Relaxed structures from a DFT study of interstitial H near the interface of amorphous ZrO2 on amorphous SiO2

They can include metastable forms and reference structures, such as a clean host or a free molecule. Learned potentials proposed many of the starting structures, and made any amorphous part.

A periodic cell (HO150Si35Zr40, charge -1), relaxed in r2SCAN:
226
Lattice="11 0 0 0 11 0 0 0 24.5741" pbc="T T T"
O 3.848 5.841 0.003
O 7.015 3.714 0.138
Zr 8.004 7.418 0.072
Si 7.995 2.407 0.215
Zr 3.289 10.773 0.256
O 0.788 8.682 0.509
O 1.156 3.312 0.578
O 7.039 1.275 0.939
Zr 4.312 7.566 0.921
O 9.305 2.837 1.101
Zr 10.573 4.705 1.144
O 6.21 8.105 1.194
O 1.545 0.305 1.286
Zr 10.77 10.335 1.263
O 9.016 8.751 1.361
O 8.684 5.912 1.482
Zr 7.257 10.135 1.472
O 3.955 0.885 1.903
O 3.409 9.287 1.9
O 9.057 0.171 2.008
Zr 2.221 2.159 2.108
O 0.611 5.939 2.303
O 4.167 3.366 2.516
O 3.424 6.723 2.537
Zr 5.661 1.973 2.752
O 5.835 10.811 2.95
O 0.221 1.626 3.033
O 7.384 3.032 3.017
O 0.175 9.149 2.977
Zr 9.268 1.936 3.161
O 9.799 4.189 3.24
Zr 7.835 5.027 3.192
Zr 1.637 7.686 3.275
O 7.52 9.13 3.289
Zr 9.319 8.282 3.419
O 1.688 3.629 3.458
Zr 3.713 10.481 3.554
Zr 3.884 5.03 3.722
O 5.901 5.472 3.663
O 2.558 1.056 3.986
O 8.187 0.607 4.405
Zr 0.344 5.048 4.391
O 8.309 6.654 4.361
O 10.895 7.157 4.477
O 2.71 8.821 4.541
O 5.354 1.713 4.688
O 2.159 6.039 4.678
Zr 6.701 10.086 4.898
Zr 1.121 2.029 5.072
O 9.973 2.372 5.255
O 9.197 9.101 5.34
O 4.698 10.194 5.273
O 3.844 3.871 5.408
O 7.582 4.41 5.505
O 6.144 8.16 5.505
O 0.27 0.182 5.712
O 4.445 6.286 5.68
Zr 6.498 6.191 5.776
O 1.222 3.912 5.895
O 10.137 5.34 6.1
Zr 9.192 0.38 6.155
Zr 4.118 8.386 6.237
Zr 9.784 7.345 6.323
Zr 4.444 2.176 6.441
O 2.399 1.619 6.721
Zr 9.021 3.654 6.667
Zr 2.739 5.164 6.705
O 7.284 10.658 6.768
O 8.009 6.781 7.157
O 0.451 8.069 7.218
O 8.373 1.84 7.274
Zr 0.868 10.119 7.271
O 2.806 9.725 7.404
O 4.876 0.539 7.649
O 3.133 7.024 7.58
O 5.913 2.861 7.707
O 9.829 10.341 7.846
O 3.412 3.669 8.035
O 5.082 8.733 7.991
O 0.01 3.016 8.145
O 1.227 5.482 8.138
O 5.805 5.732 8.201
Zr 6.763 0.96 8.366
O 8.791 4.253 8.588
Zr 1.824 2.24 8.663
O 0.959 0.4 8.823
Zr 1.61 7.387 8.931
Zr 7.767 6.037 9.099
Zr 3.986 10.345 9.095
O 9.79 6.512 9.336
Zr 5.094 3.974 9.387
Zr 10.792 4.603 9.383
Zr 4.854 7.339 9.434
O 3.368 1.304 9.658
O 8.419 1.104 9.793
O 3.126 8.496 9.751
O 0.375 8.914 9.752
O 6.034 10.435 9.759
O 6.893 7.603 9.933
Zr 10.095 10.759 9.862
O 3.736 5.757 10.049
O 5.964 2.182 10.199
O 6.861 4.606 10.344
O 1.362 3.504 10.449
O 1.024 6.228 10.64
Zr 7.926 2.855 10.82
O 9.002 9.255 10.803
O 9.799 3.693 11.056
Zr 10.352 7.644 11.061
O 3.996 3.622 11.185
Zr 6.985 9.344 11.222
O 10.852 0.895 11.26
O 5.019 8.251 11.402
O 3.811 10.541 11.413
Zr 4.178 1.633 11.604
Zr 2.563 5.03 11.627
O 8.895 6.562 12.009
Zr 0.215 2.6 12.115
Si 4.109 9.239 12.332
O 7.369 10.893 12.34
O 2.362 1.91 12.566
O 7.861 2.393 12.704
O 0.321 7.837 12.739
O 5.444 1.529 13.085
O 7.219 8.122 13.14
O 1.019 4.34 13.183
O 3.432 5.834 13.215
O 2.856 8.676 13.18
Si 7.006 1.124 13.333
Si 8.333 6.951 13.46
O 5.215 9.666 13.458
O 0.318 1.924 14.004
Si 1.851 1.454 14.073
O 1.968 10.877 14.174
O 7.657 5.741 14.287
Si 0.046 7.571 14.3
Si 6.111 8.612 14.325
O 9.698 4.179 14.504
O 5.284 7.246 14.533
O 9.437 7.591 14.456
Si 2.262 9.361 14.545
Si 4.286 5.976 14.575
Si 0.293 4.581 14.664
O 5.046 4.554 14.81
O 7.327 0.794 14.857
O 0.535 6.159 14.872
H 9.002 9.832 14.861
O 2.801 2.178 15.14
O 0.905 8.684 15.088
Si 8.409 4.746 15.335
O 6.869 9.274 15.513
O 3.381 9.324 15.699
Si 8.125 10.619 15.737
O 7.25 3.782 15.955
O 3.463 6.242 15.971
O 0.768 3.955 16.078
O 9.502 0.54 16.238
Si 5.637 3.881 16.17
O 5.004 2.42 16.489
Si 3.438 2.025 16.623
O 9.089 5.51 16.587
O 3.12 0.544 17.155
Si 3.553 9.994 17.16
O 0.547 1.6 17.309
O 7.644 10.648 17.35
Si 1.04 3.127 17.443
O 5.131 4.829 17.413
Si 4.184 6.161 17.425
O 5.087 10.038 17.514
Si 10.117 0.888 17.646
O 2.659 3.073 17.6
O 5.22 7.36 17.786
Si 8.942 5.839 18.151
O 2.681 9.103 18.184
Si 6.435 10.292 18.3
O 7.607 6.651 18.391
O 9.309 1.995 18.559
O 3.041 6.41 18.559
O 10.211 6.715 18.617
O 10.373 10.656 18.703
O 0.296 3.716 18.781
Si 6.355 7.439 18.943
O 8.809 4.508 19.042
Si 2.688 7.87 19.227
O 6.748 8.971 19.198
O 6.2 0.464 19.397
Si 9.817 3.297 19.358
O 1.246 7.742 19.881
Si 10.708 7.341 20.013
Si 9.941 10.297 20.215
O 5.864 6.818 20.369
O 3.725 8.294 20.412
O 9.899 8.691 20.393
O 8.5 10.879 20.623
Si 7.059 0.582 20.743
O 7.224 2.156 21.032
O 9.711 3.039 20.977
O 10.495 6.24 21.205
O 10.998 10.955 21.275
Si 4.737 7.452 21.351
Si 8.359 2.926 21.87
O 3.862 6.267 22.015
O 6.273 10.898 21.983
O 7.764 4.377 22.277
O 5.443 8.432 22.456
Si 0.429 0.324 22.774
O 0.971 1.865 22.825
Si 10.639 6.616 22.78
O 1.009 7.542 22.757
O 5.152 4.194 22.937
O 2.533 4.1 22.984
Si 3.818 5.103 23.145
Si 6.112 9.772 23.102
O 1.727 10.281 23.14
O 8.539 2.105 23.279
O 9.367 7.469 23.25
Si 6.631 4.633 23.414
Si 1.598 8.674 23.71
Si 1.919 2.81 23.751
O 6.664 6.168 23.846
O 10.743 5.396 23.858
O 7.47 9.428 23.938
O 10.397 10.977 23.942
O 3.182 8.586 24.053
O 5.208 10.38 24.324
O 3.06 1.84 24.373

A periodic cell (HO150Si35Zr40, charge -1), relaxed in r2SCAN:
226
Lattice="11 0 0 0 11 0 0 0 24.5741" pbc="T T T"
O 5.226 10.21 0.002
Zr 8.017 7.353 0.132
O 6.889 3.687 0.173
Zr 3.259 10.83 0.186
Si 7.86 2.372 0.266
O 1.176 3.27 0.532
O 0.651 8.773 0.489
Zr 4.292 7.646 0.87
O 6.935 1.251 1.029
O 9.223 2.806 1.059
O 1.599 0.32 1.224
Zr 10.581 4.649 1.169
O 6.218 8.018 1.251
O 8.697 5.82 1.446
O 8.979 8.711 1.423
Zr 10.762 10.446 1.359
Zr 7.204 10.073 1.529
O 3.962 0.899 1.846
O 3.308 9.248 1.94
O 8.971 0.147 2.042
Zr 2.222 2.162 2.079
O 0.601 5.947 2.289
O 4.145 3.377 2.518
O 3.465 6.714 2.47
Zr 5.635 1.968 2.777
O 0.158 1.509 2.881
O 7.36 3.034 3.034
O 0.204 9.181 2.98
O 5.796 10.783 2.985
Zr 9.226 1.924 3.146
O 9.813 4.152 3.224
Zr 7.865 5.03 3.204
Zr 1.693 7.716 3.228
O 1.552 3.556 3.396
O 7.517 9.14 3.362
Zr 9.348 8.324 3.467
Zr 3.718 10.468 3.534
Zr 3.981 5.085 3.711
O 5.957 5.5 3.655
O 2.551 1.055 3.93
O 8.404 6.658 4.321
O 8.16 0.626 4.435
Zr 0.368 5.078 4.359
O 10.977 7.206 4.491
O 2.215 6.032 4.606
O 2.708 8.818 4.561
O 5.335 1.68 4.717
Zr 1.123 2.056 5.01
Zr 6.702 10.096 4.955
O 9.98 2.374 5.211
O 3.813 3.82 5.33
O 4.702 10.153 5.259
O 9.251 9.128 5.398
O 0.241 0.195 5.47
O 7.632 4.423 5.498
O 6.208 8.136 5.525
O 4.497 6.224 5.639
O 1.244 3.926 5.835
Zr 6.58 6.176 5.87
Zr 9.226 0.4 6.143
O 10.162 5.353 6.052
Zr 4.198 8.324 6.205
Zr 9.923 7.378 6.331
Zr 4.396 2.18 6.453
Zr 9.09 3.657 6.635
O 2.31 1.479 6.692
Zr 2.79 5.152 6.663
O 7.387 10.627 6.825
Zr 1.126 10.319 7.014
O 8.144 6.854 7.138
O 0.5 8.319 7.199
O 8.387 1.871 7.266
O 2.905 9.548 7.331
O 4.893 0.522 7.609
O 3.308 6.979 7.615
O 5.894 2.862 7.67
O 1.18 5.723 7.88
O 5.166 8.8 7.944
O 10.196 10.653 7.86
O 0.117 3.043 8.042
O 3.391 3.656 7.962
O 5.986 5.786 8.043
Zr 6.784 0.981 8.372
O 8.902 4.296 8.55
O 1.597 0.091 8.821
Zr 1.797 2.161 8.821
Zr 1.709 7.58 8.782
Zr 3.891 10.441 9.046
Zr 7.876 6.087 9.066
Zr 10.967 4.72 9.205
O 9.889 6.611 9.297
Zr 5.154 4.002 9.359
Zr 4.98 7.454 9.39
O 3.582 1.486 9.665
O 6.105 10.493 9.738
O 8.555 1.086 9.787
O 3.247 8.548 9.771
Zr 10.402 10.794 9.833
O 4.035 5.764 9.924
O 7.024 7.687 9.875
O 0.504 8.975 9.898
O 6.127 2.243 10.166
O 1.562 3.725 10.188
O 6.941 4.657 10.247
O 1.205 6.372 10.416
O 0.356 1.39 10.529
Zr 8.115 2.925 10.634
O 9.207 9.349 10.848
O 9.941 3.883 10.939
Zr 10.505 7.608 11.058
Zr 7.164 9.437 11.09
O 4.101 3.711 11.236
O 5.192 8.378 11.419
O 3.92 10.639 11.422
Zr 4.281 1.737 11.624
Zr 2.747 5.266 11.581
Zr 0.426 2.922 11.944
O 8.917 6.598 11.926
Si 4.25 9.343 12.331
O 7.437 10.89 12.39
O 8.066 2.432 12.527
O 2.457 1.839 12.575
O 1.325 4.499 12.671
O 0.504 7.371 12.764
O 5.611 1.669 13.076
O 7.318 8.166 13.125
O 2.968 8.749 13.123
Si 7.165 1.252 13.204
O 3.632 6.143 13.176
Si 8.392 6.937 13.394
O 0.183 1.882 13.643
O 5.268 9.753 13.569
Si 1.65 1.271 13.883
O 1.481 10.68 13.868
O 7.728 5.705 14.216
Si 0.115 7.303 14.319
Si 6.274 8.717 14.283
O 9.514 7.597 14.37
Si 2.168 9.341 14.41
Si 4.38 6.19 14.586
O 5.495 7.384 14.717
O 7.561 1.026 14.765
O 4.993 4.694 14.795
H 1.169 3.638 14.853
O 9.573 4.008 14.953
O 1.016 8.423 15.043
O 0.384 5.952 15.138
O 2.482 1.7 15.19
Si 0.096 4.4 15.424
O 7.187 9.458 15.394
Si 8.235 4.778 15.458
O 3.189 9.646 15.62
Si 7.734 10.918 15.904
O 7.054 3.803 16.006
O 3.553 6.465 15.989
Si 5.433 3.879 16.121
O 4.76 2.413 16.243
O 9.263 10.96 16.457
Si 3.261 1.906 16.575
O 8.691 5.713 16.706
O 0.144 4.088 17.024
O 6.865 0.248 17.229
O 0.335 1.386 17.249
Si 3.379 9.966 17.18
O 3.242 0.545 17.43
O 4.842 4.674 17.421
Si 4.246 6.188 17.441
O 2.447 2.953 17.518
O 4.878 9.593 17.585
Si 9.992 0.609 17.75
O 5.572 7.068 17.726
Si 0.861 2.852 17.78
O 2.419 9.102 18.143
Si 8.968 5.707 18.291
Si 6.176 10.229 18.26
O 9.145 1.728 18.59
O 3.18 6.569 18.6
O 10.286 6.565 18.658
O 7.085 8.947 18.674
O 10.273 10.442 18.835
O 9 4.25 18.951
O 7.767 6.437 19.044
Si 6.547 7.437 18.951
O 0.352 2.988 19.316
Si 2.611 7.948 19.266
Si 9.732 2.947 19.509
O 5.845 0.064 19.598
O 1.207 7.676 19.945
Si 10.685 7.221 20.078
Si 9.761 10.131 20.345
O 5.847 7.254 20.393
O 3.593 8.471 20.464
O 9.815 8.528 20.498
O 8.259 10.653 20.643
Si 6.829 0.373 20.833
O 6.98 1.968 20.991
O 9.445 2.766 21.084
O 10.514 6.121 21.267
Si 4.618 7.588 21.368
O 10.73 10.918 21.377
Si 8.063 2.741 21.91
O 3.821 6.268 21.855
O 6.103 10.833 22.167
O 7.555 4.23 22.252
O 5.271 8.394 22.634
Si 0.302 0.371 22.814
O 0.886 1.898 22.759
Si 10.639 6.565 22.83
O 0.978 7.535 22.795
O 2.442 4.147 22.917
O 5.024 4.228 22.975
Si 3.711 5.176 23.066
O 1.596 10.319 23.088
O 8.233 1.942 23.314
O 9.35 7.402 23.275
Si 6.051 9.677 23.266
Si 6.517 4.61 23.449
Si 1.887 2.814 23.664
Si 1.487 8.74 23.715
O 6.657 6.144 23.84
O 10.763 5.348 23.893
O 7.467 9.352 23.966
O 10.336 0.118 24.053
O 3.074 8.71 24.058
O 3.068 1.818 24.176
O 3.721 5.996 24.447

A periodic cell (HO150Si35Zr40, net moment 1 μB), relaxed in r2SCAN:
226
Lattice="11 0 0 0 11 0 0 0 24.5741" pbc="T T T"
O 5.21 10.211 0.006
Zr 8.003 7.367 0.122
Si 7.876 2.4 0.237
O 6.897 3.71 0.157
Zr 3.24 10.841 0.16
O 1.162 3.28 0.535
O 0.647 8.776 0.478
Zr 4.289 7.668 0.855
O 6.938 1.275 0.989
O 9.229 2.831 1.051
O 1.585 0.329 1.209
Zr 10.587 4.669 1.162
O 6.215 8.036 1.246
Zr 10.748 10.447 1.335
O 8.983 8.744 1.394
O 8.705 5.873 1.48
Zr 7.205 10.09 1.502
O 3.948 0.913 1.825
O 3.28 9.254 1.93
O 8.966 0.175 2.018
Zr 2.211 2.164 2.063
O 0.636 5.941 2.284
O 4.153 3.402 2.498
O 3.474 6.738 2.471
Zr 5.64 1.987 2.707
O 0.164 1.506 2.894
O 5.783 10.795 2.949
O 7.362 3.056 3.01
O 0.198 9.187 2.97
Zr 9.236 1.938 3.131
O 9.82 4.171 3.226
Zr 7.878 5.036 3.21
Zr 1.688 7.726 3.213
O 7.517 9.154 3.338
O 1.56 3.549 3.409
Zr 9.34 8.317 3.423
Zr 3.704 10.479 3.51
Zr 4 5.11 3.681
O 5.972 5.537 3.662
O 2.553 1.063 3.912
O 8.176 0.638 4.412
Zr 0.389 5.071 4.36
O 8.379 6.682 4.364
O 10.962 7.186 4.451
O 2.228 6.033 4.611
O 2.713 8.819 4.561
O 5.401 1.693 4.664
Zr 6.68 10.143 4.901
Zr 1.148 2.056 5.014
O 10.008 2.383 5.203
O 3.896 3.872 5.332
O 9.276 9.139 5.339
O 4.675 10.216 5.26
O 7.639 4.442 5.498
O 6.184 8.194 5.515
O 0.293 0.206 5.59
O 4.506 6.297 5.63
O 1.297 3.929 5.848
Zr 6.582 6.23 5.821
Zr 9.236 0.376 6.119
O 10.196 5.356 6.073
Zr 4.169 8.395 6.198
Zr 9.893 7.387 6.287
Zr 4.502 2.2 6.386
O 2.444 1.579 6.641
Zr 9.094 3.662 6.625
Zr 2.827 5.187 6.629
O 7.345 10.663 6.769
Zr 0.984 10.216 7.142
O 8.137 6.853 7.15
O 0.536 8.172 7.185
O 8.453 1.851 7.261
O 2.864 9.672 7.447
O 4.93 0.577 7.635
O 5.993 2.886 7.642
O 3.296 7.026 7.582
O 9.967 10.375 7.811
O 5.175 8.808 7.941
O 0.106 3.038 8.045
O 3.491 3.679 7.958
O 1.285 5.602 7.993
O 5.976 5.779 8.076
Zr 6.84 0.981 8.331
Zr 1.917 2.251 8.594
O 8.904 4.277 8.559
O 1.091 0.394 8.765
Zr 1.727 7.507 8.825
Zr 7.905 6.072 9.067
Zr 4.068 10.388 9.081
Zr 5.214 4.002 9.306
Zr 10.957 4.651 9.254
O 9.92 6.55 9.339
Zr 4.998 7.419 9.358
O 3.454 1.352 9.652
O 6.151 10.448 9.715
O 8.516 1.085 9.768
O 3.268 8.514 9.773
O 0.496 8.934 9.834
Zr 10.249 10.734 9.823
O 4.004 5.76 9.911
O 7.01 7.65 9.882
O 6.079 2.221 10.144
O 1.515 3.557 10.259
O 6.963 4.639 10.266
O 1.231 6.3 10.484
Zr 8.08 2.896 10.679
O 9.164 9.252 10.853
O 9.946 3.762 10.975
O 0.018 0.953 11.143
Zr 10.516 7.581 11.07
Zr 7.136 9.371 11.129
O 4.102 3.691 11.176
O 5.164 8.32 11.427
O 4.001 10.612 11.397
Zr 2.826 5.247 11.53
Zr 4.256 1.709 11.58
Zr 0.387 2.686 11.934
O 8.914 6.564 11.915
Si 4.228 9.31 12.327
O 7.4 10.858 12.389
O 2.466 1.812 12.595
O 7.997 2.403 12.563
O 1.381 4.419 12.738
O 0.491 7.3 12.78
O 5.547 1.614 13.061
O 7.284 8.123 13.119
O 2.859 8.842 13.062
Si 7.104 1.206 13.222
O 3.611 6.07 13.201
Si 8.377 6.908 13.378
O 5.23 9.681 13.584
H 1.439 4.417 13.723
O 0.311 2.087 13.862
Si 1.78 1.452 14.045
O 7.724 5.676 14.205
Si 0.08 7.335 14.328
Si 6.249 8.658 14.302
O 1.721 10.877 14.271
O 9.479 7.601 14.351
Si 2.197 9.364 14.461
Si 4.374 6.116 14.621
O 5.49 7.308 14.721
O 7.489 0.977 14.78
O 4.989 4.623 14.848
O 0.923 8.536 14.979
O 9.553 4.017 15.052
O 2.61 2.172 15.219
O 0.365 6.001 15.195
Si 0.105 4.407 15.383
O 7.168 9.409 15.398
Si 8.229 4.832 15.504
O 3.297 9.287 15.636
Si 7.726 10.87 15.913
O 3.533 6.395 16.007
O 7.082 3.862 16.105
Si 5.467 3.873 16.21
O 4.896 2.372 16.399
O 9.271 10.949 16.419
Si 3.361 1.933 16.628
O 8.689 5.842 16.688
O 0.411 3.991 16.911
O 3.202 0.429 17.12
Si 3.403 9.85 17.136
O 6.892 0.186 17.259
O 0.38 1.324 17.26
O 4.821 4.664 17.481
Si 4.224 6.176 17.473
Si 9.999 0.584 17.725
O 5.556 7.057 17.734
O 4.878 9.573 17.661
Si 0.959 2.761 17.809
O 2.568 2.791 17.755
O 2.401 9.105 18.153
Si 8.958 5.761 18.275
Si 6.188 10.201 18.31
O 9.156 1.724 18.543
O 3.157 6.578 18.618
O 10.259 6.627 18.66
O 7.08 8.911 18.736
O 9.062 4.254 18.793
O 10.23 10.418 18.823
Si 6.522 7.403 18.98
O 7.732 6.385 19.075
O 0.352 2.987 19.291
Si 2.591 7.96 19.285
Si 9.731 2.96 19.441
O 5.841 0.071 19.617
O 1.189 7.7 19.966
Si 10.665 7.251 20.092
Si 9.74 10.148 20.347
O 5.807 7.207 20.408
O 3.581 8.487 20.474
O 9.795 8.548 20.535
O 8.248 10.684 20.66
Si 6.817 0.403 20.851
O 6.959 1.998 20.989
O 9.41 2.837 21.014
O 10.491 6.129 21.26
Si 4.592 7.594 21.379
O 10.726 10.952 21.352
Si 8.054 2.79 21.877
O 3.779 6.292 21.88
O 7.531 4.271 22.231
O 6.089 10.87 22.187
O 5.266 8.411 22.628
Si 0.288 0.385 22.798
O 0.864 1.915 22.756
Si 10.624 6.573 22.822
O 0.963 7.54 22.787
O 2.419 4.166 22.924
O 5.004 4.246 22.982
Si 3.688 5.191 23.08
O 1.581 10.33 23.076
O 8.266 1.996 23.282
O 9.335 7.407 23.271
Si 6.037 9.694 23.262
Si 6.5 4.632 23.438
Si 1.867 2.828 23.659
Si 1.476 8.747 23.699
O 6.636 6.163 23.846
O 10.748 5.357 23.889
O 10.319 0.119 24.034
O 3.065 8.723 24.038
O 7.457 9.368 23.957
O 3.049 1.832 24.169
O 3.706 6.006 24.466

A periodic cell (HO150Si35Zr40, charge +1), relaxed in r2SCAN:
226
Lattice="11 0 0 0 11 0 0 0 24.5741" pbc="T T T"
O 5.197 10.198 0.004
Zr 7.994 7.345 0.108
Si 7.903 2.36 0.227
O 6.942 3.682 0.178
Zr 3.223 10.827 0.151
O 0.609 8.746 0.446
O 1.155 3.252 0.53
Zr 4.282 7.659 0.823
O 6.955 1.244 0.989
O 9.258 2.783 1.045
O 1.566 0.312 1.208
Zr 10.594 4.659 1.15
O 6.208 8.025 1.24
Zr 10.737 10.41 1.308
O 8.962 8.718 1.399
O 8.71 5.84 1.452
Zr 7.199 10.066 1.5
O 3.94 0.9 1.815
O 3.258 9.228 1.93
O 8.977 0.142 2.039
Zr 2.206 2.149 2.057
O 0.642 5.931 2.279
O 4.171 3.389 2.491
O 3.48 6.72 2.451
Zr 5.65 1.973 2.692
O 0.182 1.511 2.935
O 5.768 10.786 2.95
O 7.371 3.044 3.002
O 0.206 9.169 2.957
Zr 9.244 1.924 3.127
O 9.827 4.162 3.22
Zr 7.886 5.025 3.185
Zr 1.701 7.715 3.2
O 1.581 3.55 3.398
Zr 9.34 8.333 3.436
O 7.512 9.166 3.356
Zr 3.693 10.463 3.502
O 5.982 5.539 3.649
Zr 4.014 5.105 3.653
O 2.565 1.057 3.914
Zr 0.402 5.06 4.35
O 8.377 6.683 4.342
O 8.181 0.639 4.427
O 10.97 7.18 4.451
O 2.242 6.024 4.603
O 2.734 8.799 4.562
O 5.45 1.689 4.67
Zr 6.663 10.177 4.901
Zr 1.146 2.046 5
O 10.005 2.381 5.208
O 3.943 3.881 5.335
O 4.652 10.251 5.281
O 9.291 9.142 5.362
O 7.63 4.448 5.492
O 6.176 8.227 5.522
O 4.513 6.325 5.611
O 0.296 0.211 5.651
O 1.337 3.915 5.834
Zr 6.593 6.252 5.786
Zr 9.232 0.379 6.137
O 10.206 5.34 6.063
Zr 4.173 8.419 6.199
Zr 9.922 7.382 6.282
Zr 4.54 2.204 6.37
O 2.473 1.558 6.633
Zr 9.084 3.664 6.606
Zr 2.861 5.205 6.598
O 7.327 10.688 6.782
O 8.15 6.867 7.127
O 0.531 8.218 7.188
Zr 0.951 10.26 7.238
O 8.467 1.858 7.288
O 3.363 7.026 7.609
O 2.819 9.651 7.55
O 4.918 0.609 7.693
O 6.018 2.89 7.664
O 1.292 5.659 7.926
O 5.179 8.866 7.944
O 9.943 10.426 7.89
O 0.131 3.068 8.005
O 3.516 3.703 7.959
O 6.008 5.803 8.066
Zr 6.853 0.985 8.349
Zr 1.952 2.274 8.525
O 8.943 4.315 8.547
Zr 1.775 7.57 8.78
O 1.053 0.474 8.862
Zr 7.916 6.089 9.039
Zr 4.087 10.419 9.142
Zr 10.987 4.694 9.178
Zr 5.232 4.01 9.316
O 9.946 6.597 9.3
Zr 5.043 7.466 9.338
O 3.425 1.385 9.713
O 6.182 10.449 9.734
O 8.521 1.124 9.806
O 3.311 8.515 9.825
O 0.52 8.992 9.834
O 4.102 5.781 9.913
O 7.032 7.665 9.901
Zr 10.25 10.803 9.902
O 6.057 2.248 10.206
O 1.493 3.52 10.198
O 6.99 4.648 10.253
O 1.299 6.329 10.406
Zr 8.091 2.924 10.716
O 9.193 9.285 10.894
O 9.981 3.823 10.99
Zr 10.539 7.6 11.01
O 4.058 3.763 11.24
Zr 7.146 9.379 11.162
O 10.898 1.022 11.358
O 5.18 8.369 11.503
O 4.079 10.677 11.456
Zr 4.227 1.784 11.627
Zr 2.953 5.473 11.555
Zr 0.498 2.8 11.811
O 8.934 6.581 11.878
Si 4.252 9.379 12.412
O 7.349 10.874 12.423
O 7.955 2.43 12.586
O 1.574 4.455 12.637
O 2.364 1.772 12.695
O 0.591 7.184 12.676
O 5.512 1.651 13.114
O 2.804 9.058 13.096
O 7.35 8.117 13.186
Si 7.069 1.231 13.252
O 3.673 6.275 13.26
Si 8.407 6.856 13.357
H 1.365 4.929 13.464
O 5.241 9.651 13.704
O 7.699 5.628 14.148
Si 1.742 1.458 14.165
O 0.504 2.637 14.194
Si 0.186 7.058 14.215
O 9.603 7.357 14.346
O 1.254 10.91 14.255
Si 6.322 8.663 14.379
Si 2.003 9.451 14.466
O 0.454 5.463 14.705
Si 4.392 6.21 14.705
O 7.504 1.011 14.799
O 9.369 3.8 14.923
O 4.905 4.671 14.903
O 5.584 7.322 14.884
O 1.011 8.251 14.944
Si 10.947 3.937 15.143
O 2.73 1.854 15.336
O 7.294 9.434 15.414
Si 8.195 4.792 15.452
O 3.058 9.66 15.653
Si 7.827 10.905 15.914
O 3.475 6.494 16.039
O 7.023 3.95 16.161
O 9.397 0.001 16.346
Si 5.415 3.94 16.268
O 4.92 2.421 16.503
O 8.877 5.745 16.569
O 0.391 3.75 16.655
Si 3.425 1.906 16.797
Si 3.449 9.941 17.18
O 7.083 0.209 17.312
O 5.017 9.681 17.319
O 0.491 1.222 17.367
O 3.3 0.5 17.532
O 4.773 4.749 17.521
Si 4.058 6.203 17.543
Si 10.044 0.551 17.735
O 2.561 2.898 17.744
Si 0.963 2.733 17.788
O 5.247 7.208 17.942
Si 8.926 5.752 18.188
O 2.579 9.046 18.18
Si 6.223 10.213 18.229
O 9.211 1.737 18.486
O 2.907 6.454 18.649
O 10.163 6.661 18.667
O 7.04 8.896 18.711
O 9.005 4.268 18.774
O 7.563 6.324 18.767
O 10.16 10.363 18.817
Si 6.444 7.416 18.994
O 0.325 3.108 19.218
Si 2.555 7.905 19.325
Si 9.708 2.987 19.404
O 5.78 0.04 19.544
O 1.094 7.844 19.94
Si 10.605 7.277 20.094
Si 9.667 10.128 20.35
O 5.942 7.214 20.513
O 3.602 8.342 20.496
O 9.687 8.53 20.564
O 8.179 10.682 20.624
Si 6.731 0.363 20.81
O 6.887 1.954 20.994
O 9.356 2.809 20.964
O 10.494 6.126 21.238
O 10.66 10.94 21.341
Si 4.644 7.506 21.421
Si 8.01 2.745 21.852
O 3.859 6.171 21.862
O 6.004 10.773 22.124
O 7.488 4.225 22.219
O 0.828 1.895 22.743
O 5.231 8.331 22.711
Si 0.247 0.365 22.781
Si 10.632 6.545 22.81
O 0.973 7.511 22.764
O 2.407 4.128 22.916
O 1.541 10.311 23.048
O 4.992 4.158 23.082
Si 3.692 5.125 23.1
O 8.257 1.962 23.261
O 9.342 7.372 23.273
Si 6.012 9.654 23.262
Si 6.499 4.583 23.462
Si 1.841 2.796 23.646
Si 1.453 8.733 23.675
O 10.764 5.325 23.869
O 6.631 6.121 23.853
O 7.445 9.354 23.942
O 10.287 0.102 24.025
O 3.036 8.728 24.036
O 3.025 1.797 24.145
O 3.676 5.998 24.451
